Relaxed structures from a DFT study of acetic acid adsorbed on hydroxylated monoclinic HfO2(001), with 7.6 bridging OH per nm²

They can include metastable forms and reference structures, such as a clean host or a free molecule. Learned potentials proposed many of the starting structures, and made any amorphous part.

A slab (C2H20Hf32O74), relaxed in r2SCAN+rVV10 with the first 36 atoms held:
128
Lattice="10.179 0 0 0 10.3684 0 0 0 32" pbc="T T F"
H 3.292 1.962 5
H 8.381 1.962 5.001
H 3.289 7.146 5
H 8.379 7.145 5
O 3.831 1.323 5.473
O 8.92 1.323 5.473
O 3.829 6.508 5.472
O 8.919 6.507 5.472
H 0.565 0.193 5.641
H 5.654 0.192 5.641
H 0.564 5.377 5.64
H 5.653 5.374 5.643
O 4.339 3.885 5.775
O 9.429 3.885 5.775
O 4.34 9.069 5.774
O 9.429 9.069 5.774
O 1.188 0.791 6.1
O 6.277 0.791 6.099
O 1.187 5.975 6.099
O 6.276 5.973 6.1
Hf 2.993 4.966 6.691
Hf 8.083 4.966 6.691
Hf 2.994 10.15 6.691
Hf 8.083 10.15 6.691
Hf 5.069 2.405 6.925
Hf 10.159 2.406 6.925
Hf 5.069 7.59 6.924
Hf 10.158 7.59 6.924
O 1.733 3.438 7.218
O 6.823 3.437 7.218
O 1.733 8.621 7.218
O 6.823 8.621 7.218
O 3.591 1.225 8.029
O 8.681 1.225 8.029
O 3.591 6.409 8.028
O 8.681 6.409 8.028
O 4.039 3.888 8.311
O 9.12 3.888 8.318
O 4.034 9.07 8.308
O 9.123 9.069 8.307
O 0.816 1.646 8.831
O 5.904 1.644 8.831
O 0.81 6.83 8.837
O 5.909 6.824 8.836
Hf 2.465 2.773 9.2
Hf 7.546 2.778 9.206
Hf 2.463 7.952 9.196
Hf 7.556 7.955 9.205
Hf 4.694 0.219 9.649
Hf 9.79 0.217 9.648
Hf 4.713 5.397 9.66
Hf 9.786 5.403 9.661
O 1.302 4.269 9.929
O 1.298 9.443 9.935
O 6.384 9.441 9.937
O 6.394 4.26 9.969
O 3.13 1.328 10.591
O 8.216 1.33 10.594
O 3.136 6.51 10.597
O 8.209 6.512 10.63
O 3.63 3.838 10.869
O 8.711 3.848 10.894
O 3.615 9.023 10.87
O 8.711 9.019 10.863
O 0.354 0.898 11.52
O 5.46 0.911 11.514
O 0.36 6.082 11.531
O 5.459 6.088 11.545
Hf 2.052 4.936 11.81
Hf 2.044 10.127 11.81
Hf 7.154 10.149 11.792
Hf 7.163 4.956 11.864
Hf 4.304 2.4 12.264
Hf 9.376 2.402 12.273
Hf 4.256 7.567 12.258
Hf 9.374 7.57 12.289
O 0.886 3.466 12.574
O 5.98 3.497 12.628
O 0.841 8.7 12.621
O 5.918 8.718 12.613
O 2.733 1.263 13.151
O 7.796 1.288 13.168
O 2.684 6.451 13.165
O 7.778 6.475 13.274
O 3.183 3.932 13.42
O 3.155 9.112 13.439
O 8.242 9.148 13.398
O 8.305 3.969 13.497
O 10.111 1.712 14.225
O 4.975 6.941 14.23
O 10.085 6.941 14.234
O 5.015 1.739 14.256
Hf 1.7 2.723 14.492
Hf 6.785 2.753 14.543
Hf 6.703 7.998 14.458
Hf 1.669 7.946 14.559
Hf 3.746 0.206 14.778
Hf 8.851 0.198 14.766
Hf 3.719 5.394 14.78
Hf 8.883 5.429 14.934
O 0.499 4.317 15.184
O 5.52 4.358 15.306
O 5.564 9.598 15.34
O 0.493 9.59 15.354
O 2.401 1.279 15.706
O 7.505 1.258 15.719
O 2.449 6.525 15.726
H 6.21 10.239 15.713
H 6.123 4.977 15.766
O 7.208 6.427 15.793
O 8.04 8.921 15.844
H 1.122 10.219 15.767
H 0.967 4.782 15.899
O 2.871 3.844 15.984
O 7.946 3.837 16.028
O 2.93 9.05 16.011
H 3.472 8.375 16.428
H 3.415 3.211 16.458
H 8.406 3.238 16.619
H 7.473 6.691 16.733
O 9.703 5.998 16.847
H 8.111 8.643 16.77
C 9.407 6.779 17.816
O 8.258 7.244 17.997
H 0.972 7.898 18.201
C 0.357 7.161 18.726
H 0.996 6.301 18.92
H 10.164 7.596 19.649

A slab (C2H20Hf32O74), relaxed in r2SCAN+rVV10 with the first 36 atoms held:
128
Lattice="10.179 0 0 0 10.3684 0 0 0 32" pbc="T T F"
H 3.292 1.962 5
H 8.381 1.962 5.001
H 3.289 7.146 5
H 8.379 7.145 5
O 3.831 1.323 5.473
O 8.92 1.323 5.473
O 3.829 6.508 5.472
O 8.919 6.507 5.472
H 0.565 0.193 5.641
H 5.654 0.192 5.641
H 0.564 5.377 5.64
H 5.653 5.374 5.643
O 4.339 3.885 5.775
O 9.429 3.885 5.775
O 4.34 9.069 5.774
O 9.429 9.069 5.774
O 1.188 0.791 6.1
O 6.277 0.791 6.099
O 1.187 5.975 6.099
O 6.276 5.973 6.1
Hf 2.993 4.966 6.691
Hf 8.083 4.966 6.691
Hf 2.994 10.15 6.691
Hf 8.083 10.15 6.691
Hf 5.069 2.405 6.925
Hf 10.159 2.406 6.925
Hf 5.069 7.59 6.924
Hf 10.158 7.59 6.924
O 1.733 3.438 7.218
O 6.823 3.437 7.218
O 1.733 8.621 7.218
O 6.823 8.621 7.218
O 3.591 1.225 8.029
O 8.681 1.225 8.029
O 3.591 6.409 8.028
O 8.681 6.409 8.028
O 4.036 3.889 8.315
O 9.121 3.885 8.318
O 4.033 9.07 8.307
O 9.125 9.07 8.307
O 0.821 1.637 8.822
O 5.903 1.648 8.835
O 0.82 6.817 8.825
O 5.903 6.829 8.842
Hf 2.463 2.771 9.199
Hf 7.547 2.778 9.211
Hf 2.462 7.952 9.198
Hf 7.555 7.957 9.201
Hf 4.7 0.214 9.647
Hf 9.784 0.224 9.651
Hf 4.712 5.396 9.667
Hf 9.786 5.403 9.654
O 1.285 9.433 9.947
O 6.389 9.445 9.937
O 1.289 4.247 9.955
O 6.398 4.265 9.963
O 3.133 1.326 10.587
O 8.213 1.331 10.601
O 3.131 6.51 10.609
O 8.218 6.51 10.603
O 3.622 3.837 10.876
O 8.717 3.849 10.902
O 3.612 9.024 10.862
O 8.711 9.024 10.865
O 0.371 0.934 11.506
O 5.451 0.895 11.524
O 0.38 6.111 11.506
O 5.446 6.071 11.562
Hf 2.043 4.943 11.816
Hf 7.147 10.133 11.811
Hf 2.053 10.153 11.797
Hf 7.172 4.955 11.866
Hf 4.314 2.398 12.263
Hf 9.369 2.403 12.293
Hf 4.263 7.576 12.262
Hf 9.363 7.569 12.266
O 5.986 3.489 12.62
O 0.832 8.737 12.65
O 5.922 8.69 12.603
O 0.857 3.518 12.651
O 2.734 1.281 13.152
O 7.797 1.284 13.175
O 2.67 6.456 13.209
O 7.815 6.49 13.186
O 3.188 3.932 13.419
O 3.151 9.138 13.412
O 8.24 9.136 13.408
O 8.295 3.97 13.514
O 10.121 1.664 14.222
O 10.119 6.915 14.209
O 5.016 1.759 14.267
O 4.915 6.967 14.25
Hf 1.666 2.734 14.531
Hf 6.72 7.932 14.507
Hf 1.642 7.988 14.484
Hf 6.802 2.762 14.557
Hf 3.792 5.328 14.747
Hf 3.759 0.221 14.767
Hf 8.833 0.169 14.786
Hf 8.846 5.458 14.977
O 5.569 4.415 15.255
O 5.568 9.587 15.339
O 0.426 4.213 15.371
O 0.489 9.565 15.361
H 6.204 5.144 15.565
O 7.191 6.364 15.628
O 2.403 1.272 15.71
O 7.504 1.251 15.723
O 2.44 6.471 15.796
H 1.117 10.194 15.778
H 6.202 10.205 15.762
O 8.043 8.903 15.931
O 2.93 9.003 15.946
O 2.93 3.853 15.978
O 7.945 3.829 16.07
H 0.791 4.505 16.24
H 8.546 8.254 16.443
H 3.516 8.379 16.38
H 3.414 3.241 16.537
H 8.501 3.181 16.512
H 1.98 6.043 16.567
O 9.515 6.409 16.841
O 1.08 5.389 17.767
C 0.091 6.151 17.839
H 0.002 7.913 19.009
C 9.94 6.853 19.125
H 8.871 6.784 19.325
H 0.338 6.444 19.95

A slab (C2H20Hf32O74), relaxed in r2SCAN+rVV10 with the first 36 atoms held:
128
Lattice="10.179 0 0 0 10.3684 0 0 0 32" pbc="T T F"
H 3.292 1.962 5
H 8.381 1.962 5.001
H 3.289 7.146 5
H 8.379 7.145 5
O 3.831 1.323 5.473
O 8.92 1.323 5.473
O 3.829 6.508 5.472
O 8.919 6.507 5.472
H 0.565 0.193 5.641
H 5.654 0.192 5.641
H 0.564 5.377 5.64
H 5.653 5.374 5.643
O 4.339 3.885 5.775
O 9.429 3.885 5.775
O 4.34 9.069 5.774
O 9.429 9.069 5.774
O 1.188 0.791 6.1
O 6.277 0.791 6.099
O 1.187 5.975 6.099
O 6.276 5.973 6.1
Hf 2.993 4.966 6.691
Hf 8.083 4.966 6.691
Hf 2.994 10.15 6.691
Hf 8.083 10.15 6.691
Hf 5.069 2.405 6.925
Hf 10.159 2.406 6.925
Hf 5.069 7.59 6.924
Hf 10.158 7.59 6.924
O 1.733 3.438 7.218
O 6.823 3.437 7.218
O 1.733 8.621 7.218
O 6.823 8.621 7.218
O 3.591 1.225 8.029
O 8.681 1.225 8.029
O 3.591 6.409 8.028
O 8.681 6.409 8.028
O 4.035 3.886 8.307
O 9.123 3.886 8.308
O 4.031 9.069 8.318
O 9.126 9.073 8.314
O 0.814 1.645 8.843
O 5.909 1.632 8.825
O 0.813 6.832 8.835
O 5.91 6.821 8.822
Hf 2.466 2.773 9.202
Hf 7.551 2.768 9.198
Hf 2.457 7.962 9.211
Hf 7.553 7.955 9.199
Hf 9.79 5.398 9.647
Hf 4.697 0.218 9.654
Hf 9.802 0.211 9.667
Hf 4.694 5.408 9.65
O 6.374 4.248 9.947
O 1.299 4.26 9.937
O 1.308 9.449 9.963
O 6.378 9.431 9.955
O 3.129 1.326 10.604
O 8.22 1.325 10.609
O 3.123 6.515 10.6
O 8.222 6.51 10.587
O 3.621 3.84 10.865
O 8.701 3.84 10.862
O 3.628 9.033 10.902
O 8.711 9.021 10.876
O 5.469 0.926 11.506
O 0.361 6.079 11.524
O 5.46 6.118 11.506
O 0.356 0.886 11.562
Hf 2.057 4.948 11.811
Hf 7.142 4.968 11.797
Hf 7.132 10.127 11.816
Hf 2.082 10.139 11.867
Hf 4.273 2.384 12.266
Hf 9.352 2.392 12.262
Hf 4.279 7.586 12.293
Hf 9.403 7.582 12.263
O 0.832 3.506 12.603
O 0.896 8.673 12.62
O 5.921 3.553 12.65
O 5.947 8.701 12.65
O 2.725 1.305 13.187
O 7.759 1.271 13.209
O 2.707 6.468 13.175
O 7.823 6.465 13.152
O 3.15 3.951 13.408
O 8.24 3.953 13.412
O 8.277 9.116 13.419
O 3.205 9.154 13.514
O 5.029 1.731 14.209
O 5.031 6.847 14.222
O 10.004 1.782 14.251
O 10.105 6.943 14.267
Hf 1.63 2.747 14.507
Hf 6.73 2.803 14.485
Hf 6.756 7.917 14.53
Hf 1.712 7.946 14.556
Hf 8.88 0.143 14.747
Hf 3.744 5.353 14.786
Hf 8.848 5.404 14.767
Hf 3.756 0.274 14.978
O 0.479 4.402 15.339
O 0.478 9.598 15.255
O 5.578 4.38 15.362
O 5.516 9.395 15.371
O 2.102 1.179 15.628
H 1.114 10.328 15.565
O 2.415 6.435 15.723
O 7.492 6.455 15.71
O 7.528 1.286 15.796
H 1.113 5.02 15.762
H 6.206 5.009 15.779
O 2.954 3.719 15.931
O 8.019 3.818 15.946
O 8.019 9.036 15.977
O 2.854 9.012 16.071
H 5.884 9.688 16.237
H 3.456 3.069 16.444
H 8.603 3.194 16.383
H 3.409 8.363 16.511
H 8.503 8.425 16.537
H 7.065 0.86 16.568
O 4.427 1.217 16.843
O 6.176 0.205 17.77
C 5.171 0.946 17.846
H 4.906 2.681 19.038
C 4.8 1.599 19.147
H 3.75 1.402 19.367
H 5.436 1.25 19.955

A slab (C2H20Hf32O74), relaxed in r2SCAN+rVV10 with the first 36 atoms held:
128
Lattice="10.179 0 0 0 10.3684 0 0 0 32" pbc="T T F"
H 3.292 1.962 5
H 8.381 1.962 5.001
H 3.289 7.146 5
H 8.379 7.145 5
O 3.831 1.323 5.473
O 8.92 1.323 5.473
O 3.829 6.508 5.472
O 8.919 6.507 5.472
H 0.565 0.193 5.641
H 5.654 0.192 5.641
H 0.564 5.377 5.64
H 5.653 5.374 5.643
O 4.339 3.885 5.775
O 9.429 3.885 5.775
O 4.34 9.069 5.774
O 9.429 9.069 5.774
O 1.188 0.791 6.1
O 6.277 0.791 6.099
O 1.187 5.975 6.099
O 6.276 5.973 6.1
Hf 2.993 4.966 6.691
Hf 8.083 4.966 6.691
Hf 2.994 10.15 6.691
Hf 8.083 10.15 6.691
Hf 5.069 2.405 6.925
Hf 10.159 2.406 6.925
Hf 5.069 7.59 6.924
Hf 10.158 7.59 6.924
O 1.733 3.438 7.218
O 6.823 3.437 7.218
O 1.733 8.621 7.218
O 6.823 8.621 7.218
O 3.591 1.225 8.029
O 8.681 1.225 8.029
O 3.591 6.409 8.028
O 8.681 6.409 8.028
O 4.034 3.886 8.309
O 9.124 3.885 8.307
O 4.04 9.072 8.31
O 9.12 9.072 8.317
O 0.81 1.647 8.838
O 5.909 1.64 8.835
O 0.816 6.83 8.831
O 5.904 6.829 8.831
Hf 2.463 2.768 9.197
Hf 7.556 2.771 9.205
Hf 2.465 7.957 9.199
Hf 7.546 7.962 9.206
Hf 4.694 5.403 9.649
Hf 9.79 5.401 9.648
Hf 4.713 0.213 9.66
Hf 9.786 0.218 9.661
O 1.298 4.259 9.934
O 6.384 4.257 9.937
O 1.302 9.454 9.928
O 6.395 9.444 9.969
O 3.136 1.325 10.598
O 8.21 1.328 10.631
O 3.13 6.512 10.591
O 8.216 6.514 10.594
O 3.615 3.839 10.87
O 8.712 3.834 10.863
O 3.631 9.022 10.868
O 8.711 9.032 10.894
O 0.36 0.897 11.531
O 5.46 0.904 11.545
O 0.354 6.082 11.519
O 5.46 6.095 11.513
Hf 2.045 4.942 11.809
Hf 7.155 4.964 11.792
Hf 2.053 10.12 11.809
Hf 7.163 10.14 11.864
Hf 4.256 2.383 12.258
Hf 9.375 2.386 12.289
Hf 4.305 7.584 12.264
Hf 9.377 7.586 12.273
O 0.842 3.516 12.62
O 5.918 3.533 12.613
O 0.887 8.649 12.573
O 5.981 8.681 12.628
O 2.684 1.266 13.165
O 2.733 6.447 13.15
O 7.797 6.472 13.168
O 7.778 1.29 13.274
O 3.156 3.927 13.439
O 8.242 3.963 13.398
O 3.184 9.116 13.419
O 8.306 9.152 13.497
O 4.976 1.756 14.23
O 10.086 1.757 14.233
O 10.112 6.895 14.224
O 5.016 6.923 14.256
Hf 6.704 2.813 14.458
Hf 1.7 7.906 14.491
Hf 6.786 7.937 14.543
Hf 1.67 2.761 14.559
Hf 3.719 0.209 14.78
Hf 3.747 5.39 14.778
Hf 8.852 5.382 14.766
Hf 8.884 0.244 14.933
O 0.5 9.5 15.182
O 5.565 4.413 15.34
O 5.521 9.542 15.305
O 0.493 4.405 15.353
O 2.449 1.341 15.725
H 6.211 5.054 15.714
O 7.506 6.442 15.719
O 2.402 6.462 15.706
O 7.209 1.243 15.794
O 8.041 3.737 15.845
H 1.123 5.033 15.767
H 6.124 10.162 15.765
H 0.967 9.965 15.898
O 2.931 3.865 16.011
O 2.871 9.028 15.983
O 7.947 9.021 16.027
H 3.474 3.19 16.426
H 3.415 8.395 16.458
H 8.405 8.421 16.619
H 7.476 1.508 16.733
O 9.707 0.81 16.845
H 8.116 3.456 16.769
C 9.413 1.592 17.815
O 8.267 2.06 17.996
H 0.995 2.69 18.195
C 0.366 1.968 18.724
H 0.99 1.1 18.931
H 10.177 2.417 19.642

A slab (H16Hf32O72), relaxed in r2SCAN+rVV10 with the first 36 atoms held:
120
Lattice="10.179 0 0 0 10.3684 0 0 0 28" pbc="T T F"
H 3.292 1.962 5
H 8.381 1.962 5.001
H 3.289 7.146 5
H 8.379 7.145 5
O 3.831 1.323 5.473
O 8.92 1.323 5.473
O 3.829 6.508 5.472
O 8.919 6.507 5.472
H 0.565 0.193 5.641
H 5.654 0.192 5.641
H 0.564 5.377 5.64
H 5.653 5.374 5.643
O 4.339 3.885 5.775
O 9.429 3.885 5.775
O 4.34 9.069 5.774
O 9.429 9.069 5.774
O 1.188 0.791 6.1
O 6.277 0.791 6.099
O 1.187 5.975 6.099
O 6.276 5.973 6.1
Hf 2.993 4.966 6.691
Hf 8.083 4.966 6.691
Hf 2.994 10.15 6.691
Hf 8.083 10.15 6.691
Hf 5.069 2.405 6.925
Hf 10.159 2.406 6.925
Hf 5.069 7.59 6.924
Hf 10.158 7.59 6.924
O 1.733 3.438 7.218
O 6.823 3.437 7.218
O 1.733 8.621 7.218
O 6.823 8.621 7.218
O 3.591 1.225 8.029
O 8.681 1.225 8.029
O 3.591 6.409 8.028
O 8.681 6.409 8.028
O 4.034 3.887 8.313
O 9.123 3.887 8.313
O 4.034 9.071 8.312
O 9.123 9.071 8.312
O 0.815 1.643 8.834
O 5.905 1.642 8.834
O 0.815 6.827 8.834
O 5.905 6.827 8.834
Hf 2.463 2.771 9.203
Hf 7.552 2.771 9.203
Hf 2.463 7.955 9.203
Hf 7.552 7.955 9.203
Hf 4.699 0.217 9.656
Hf 9.789 0.218 9.656
Hf 4.699 5.402 9.655
Hf 9.789 5.402 9.656
O 1.297 4.257 9.948
O 6.386 4.257 9.948
O 1.297 9.442 9.948
O 6.386 9.441 9.948
O 3.13 1.327 10.597
O 8.219 1.327 10.597
O 3.13 6.511 10.597
O 8.219 6.511 10.597
O 3.623 3.839 10.878
O 8.712 3.839 10.878
O 3.623 9.023 10.878
O 8.712 9.023 10.878
O 0.363 0.905 11.533
O 5.453 0.906 11.532
O 0.363 6.089 11.533
O 5.453 6.09 11.532
Hf 2.055 4.948 11.821
Hf 7.145 4.948 11.821
Hf 2.055 10.132 11.821
Hf 7.145 10.132 11.821
Hf 4.288 2.4 12.274
Hf 9.377 2.4 12.274
Hf 4.288 7.584 12.274
Hf 9.377 7.584 12.274
O 0.859 3.51 12.628
O 5.948 3.51 12.628
O 0.859 8.694 12.628
O 5.948 8.695 12.628
O 2.712 1.281 13.171
O 7.801 1.281 13.171
O 2.712 6.465 13.171
O 7.801 6.465 13.171
O 3.172 3.946 13.441
O 8.262 3.946 13.441
O 3.172 9.131 13.441
O 8.262 9.131 13.44
O 5.002 1.755 14.271
O 10.091 1.756 14.27
O 5.002 6.94 14.27
O 10.091 6.94 14.271
Hf 1.679 2.76 14.545
Hf 6.768 2.76 14.545
Hf 1.679 7.944 14.545
Hf 6.768 7.944 14.545
Hf 3.747 0.214 14.792
Hf 8.836 0.215 14.792
Hf 3.747 5.399 14.792
Hf 8.836 5.399 14.792
O 0.481 4.397 15.339
O 5.57 4.396 15.34
O 0.481 9.581 15.338
O 5.57 9.579 15.341
O 2.399 1.293 15.718
O 7.489 1.294 15.719
O 2.399 6.478 15.718
O 7.489 6.478 15.718
H 1.101 5.001 15.796
H 6.19 5 15.798
H 1.101 10.186 15.795
H 6.19 10.183 15.799
O 2.918 3.849 15.997
O 8.008 3.85 15.997
O 2.918 9.033 15.996
O 8.008 9.034 15.996
H 3.449 3.207 16.474
H 8.538 3.207 16.474
H 3.448 8.391 16.474
H 8.538 8.391 16.473
